Relaxed structures: I4/mmm Ba2ZrO4(001) on F-43m GaAs(100)

2 cells of Ba2ZrO4(001) on 2 of GaAs(100), with [110] along [001]; the film is strained by −4.5% and −4.5% in the plane and +3.5% along its normal. The learned potential PET-MAD placed the film on the substrate, for up to three pairs of terminations. DFT then relaxed up to 6 Å on each side of the interface, with the rest of the substrate held and the rest of the film rigid, and the same atoms of each slab alone.

The interface (16 As, 12 Ba, 16 Ga, 24 O and 6 Zr atoms), relaxed in r2SCAN+rVV10:
74
Lattice="3.9949 3.9949 0 -3.9949 3.9949 0 0 0 56" pbc="T T F"
Ga -3.994 3.994 7.394
As -0.006 2.286 7.489
As -0.003 5.702 7.489
Ga 1.994 1.995 8.997
Ga 1.993 5.991 8.996
As -2 3.992 10.444
As 1.999 3.991 10.443
Ga 0 0 11.852
Ga 0 3.995 11.852
As 0 1.998 13.264
As 0 5.992 13.264
Ga -1.998 1.998 14.677
Ga 1.998 1.998 14.677
As -1.998 3.995 16.089
As 1.997 3.995 16.089
Ga 0 0 17.501
Ga 0 3.995 17.501
As 0 1.998 18.914
As 0 5.992 18.914
Ga -1.998 1.998 20.326
Ga 1.998 1.998 20.326
As -1.998 3.995 21.739
As 1.997 3.995 21.739
Ga 0 3.995 23.146
Ga 0 0 23.153
As 0 2.002 24.557
As 0.001 5.989 24.557
Ga -1.997 1.999 25.97
Ga 1.997 1.998 25.968
As -2.233 3.997 27.445
As 2.233 3.995 27.446
Ga 0 3.998 28.244
O -0.001 4.001 30.166
Ba -1.996 2.001 30.313
Ba 1.997 2.001 30.327
O 0.006 0.012 30.521
Zr 0.001 0.007 32.5
O -0.44 2.027 32.505
O 1.979 3.56 32.531
O -1.977 4.443 32.539
O 0.442 5.977 32.502
Zr 0.001 4.002 32.621
Ba -1.996 2.006 34.673
Ba 1.999 2.006 34.683
O 0.004 4.003 34.695
O -0.001 0.008 34.762
O -1.996 2.006 37.381
O 1.999 2.006 37.381
Ba 0.002 0.007 37.468
Ba 0.002 4.002 37.468
Zr -1.996 2.005 39.551
O 0.001 1.999 39.555
Zr 1.999 2.005 39.551
O -1.998 4.003 39.55
O 1.997 4.003 39.55
O 0.001 5.994 39.555
Ba 0.001 0.007 41.636
Ba 0.001 4.002 41.636
O -1.996 2.006 41.724
O 1.999 2.006 41.724
O 0 0.015 44.308
O 0 4.01 44.308
Ba -1.999 2.006 44.401
Ba 1.996 2.006 44.401
Zr -0.003 0.009 46.498
O -0.019 2.006 46.494
O -2.002 3.99 46.504
Zr -0.003 4.004 46.498
O 1.993 3.99 46.504
O -0.019 6.001 46.494
O -0.002 0.012 48.619
Ba -1.994 2.008 48.564
Ba 2 2.008 48.564
O -0.002 4.007 48.619

The strained slab of I4/mmm Ba2ZrO4(001) alone (12 Ba, 24 O and 6 Zr atoms), relaxed in r2SCAN+rVV10:
42
Lattice="3.9949 3.9949 0 -3.9949 3.9949 0 0 0 32" pbc="T T F"
O 0.003 0.01 6.918
Ba -1.996 2.006 6.886
Ba 2.001 2.003 6.885
O 0.002 4.008 6.918
Zr 0.003 0.011 9.025
O -0.476 2.008 9.017
O 2 3.523 9.019
Zr 0.004 4.004 9.025
O -1.995 4.481 9.017
O 0.482 6.002 9.021
O 0 0.015 11.218
Ba -1.993 2.006 11.194
Ba 2.002 2.004 11.194
O 0.001 4.007 11.218
O -1.994 2.005 13.877
O 2.001 2.005 13.877
Ba 0.004 0.007 13.964
Ba 0.003 4.002 13.964
Zr -1.994 2.005 16.048
Zr 2.001 2.005 16.048
O -1.996 4.002 16.047
O 1.999 4.002 16.047
O 0.003 1.999 16.051
O 0.003 5.994 16.051
Ba 0.003 0.007 18.132
Ba 0.003 4.002 18.132
O -1.994 2.005 18.22
O 2.001 2.005 18.22
O 0.002 0.014 20.804
O 0.002 4.009 20.804
Ba -1.997 2.006 20.897
Ba 1.998 2.006 20.897
Zr 0 0.009 22.994
O -0.017 2.006 22.99
O -2 3.99 23
Zr -0.001 4.004 22.994
O 1.995 3.99 23
O -0.017 6.001 22.99
O 0 0.011 25.115
Ba -1.993 2.008 25.06
Ba 2.002 2.008 25.06
O 0 4.006 25.115

The interface (16 As, 12 Ba, 16 Ga, 24 O and 6 Zr atoms), relaxed in r2SCAN+rVV10:
74
Lattice="3.9949 3.9949 0 -3.9949 3.9949 0 0 0 57.6" pbc="T T F"
As 0.002 5.972 6.751
Ga -1.498 5.989 8.537
Ga 1.494 5.989 8.543
As -1.999 3.994 9.863
As 1.998 3.991 9.864
Ga 0 0.022 11.296
Ga -0.001 3.974 11.295
As 0 1.998 12.711
As 0 5.992 12.711
Ga -1.998 1.998 14.123
Ga 1.998 1.998 14.123
As -1.998 3.995 15.536
As 1.997 3.995 15.536
Ga 0 0 16.948
Ga 0 3.995 16.948
As 0 1.998 18.361
As 0 5.992 18.361
Ga -1.998 1.998 19.773
Ga 1.998 1.998 19.773
As -1.998 3.995 21.186
As 1.997 3.995 21.186
Ga 0 0 22.598
Ga 0 3.995 22.598
As 0 2.003 24.027
As 0 5.996 23.983
Ga -1.958 6.007 25.418
Ga 1.958 6.007 25.417
As -2.005 4.012 26.843
As 2.003 4.014 26.843
Ga -0.001 0.762 28.037
Ga -0.001 3.35 28.054
As 0.006 2.078 30.104
Ba 1.994 4.15 32.044
O -0.002 2.194 32.138
Ba -1.976 4.159 32.052
O 0.014 6.169 32.18
O 3.539 4.186 34.242
Zr 0.006 6.175 34.228
Zr 0.005 2.175 34.344
O -1.985 2.632 34.275
O 0.451 4.165 34.253
O -2.002 5.719 34.252
O 0.012 2.177 36.441
Ba -1.987 4.187 36.412
Ba 2.002 4.188 36.406
O -0.001 6.183 36.465
O -1.992 4.223 39.12
O 2.003 4.223 39.12
Ba 0.006 2.224 39.206
Ba 0.006 6.219 39.206
O 0.006 0.221 41.293
O -1.993 2.225 41.289
O 2.002 2.225 41.289
Zr -1.992 4.222 41.29
O 0.006 4.216 41.293
Zr 2.003 4.222 41.29
Ba 0.006 2.225 43.374
Ba 0.006 6.22 43.374
O -1.992 4.223 43.462
O 2.003 4.223 43.462
O 0.005 2.232 46.046
O 0.005 6.227 46.046
Ba -1.994 4.223 46.139
Ba 2 4.223 46.139
O -0.014 0.228 48.232
O -1.997 2.213 48.243
Zr 0.002 2.227 48.236
O 1.998 2.213 48.243
O -0.014 4.223 48.232
Zr 0.002 6.222 48.236
Ba -1.99 4.225 50.302
Ba 2.005 4.225 50.302
O 0.003 2.229 50.357
O 0.003 6.224 50.357
